Relaxed crystal structures

Sr2P2Se6 (P21/c), relaxed in r2SCAN:
{"group": "P2_1/c", "cell": {"a": 7.057, "b": 7.876, "c": 11.96, "beta": 124.5}, "sites": [["Sr", "4e", 0.2143, 0.1099, 0.2507], ["P", "4e", 0.1226, 0.6053, 0.0636], ["Se", "4e", 0.1043, 0.1987, 0.944], ["Se", "4e", 0.2769, 0.697, 0.9591], ["Se", "4e", 0.3669, 0.0021, 0.764]]}

Sr3InP3 (Pnma), relaxed in r2SCAN:
{"group": "Pnma", "cell": {"a": 12.895, "b": 4.331, "c": 13.923}, "sites": [["Sr", "4c", 0.0746, 0.25, 0.1036], ["Sr", "4c", 0.2751, 0.25, 0.2936], ["Sr", "4c", 0.3576, 0.25, 0.0045], ["In", "4c", 0.0512, 0.25, 0.7021], ["P", "4c", 0.0478, 0.25, 0.3567], ["P", "4c", 0.0932, 0.25, 0.8841], ["P", "4c", 0.2396, 0.25, 0.6289]]}

Sr6P3N (R-3), relaxed in r2SCAN:
{"group": "R-3", "cell": {"a": 12.549, "c": 13.939}, "sites": [["Sr", "18f", 0.0295, 0.1986, 0.402], ["Sr", "18f", 0.0302, 0.1847, 0.8925], ["P", "18f", 0.0471, 0.2702, 0.1933], ["N", "3a", 0, 0, 0], ["N", "3b", 0, 0, 0.5]]}

Sr6P3N (P21/c), relaxed in r2SCAN:
{"group": "P2_1/n", "cell": {"a": 7.272, "b": 7.71, "c": 10.445, "beta": 89.83}, "sites": [["N", "2a", 0, 0, 0], ["P", "2d", 0, 0, 0.5], ["P", "4e", 0.5217, 0.9292, 0.2485], ["Sr", "4e", 0.1243, 0.0591, 0.234], ["Sr", "4e", 0.7079, 0.1777, 0.0602], ["Sr", "4e", 0.1747, 0.2938, 0.9322]]}

CsSrP (P4/nmm), relaxed in r2SCAN:
{"group": "P4/nmm", "origin": 2, "cell": {"a": 5.374, "c": 8.109}, "sites": [["Cs", "2c", 0.25, 0.25, 0.3819], ["Sr", "2a", 0.75, 0.25, 0], ["P", "2c", 0.25, 0.25, 0.8196]]}
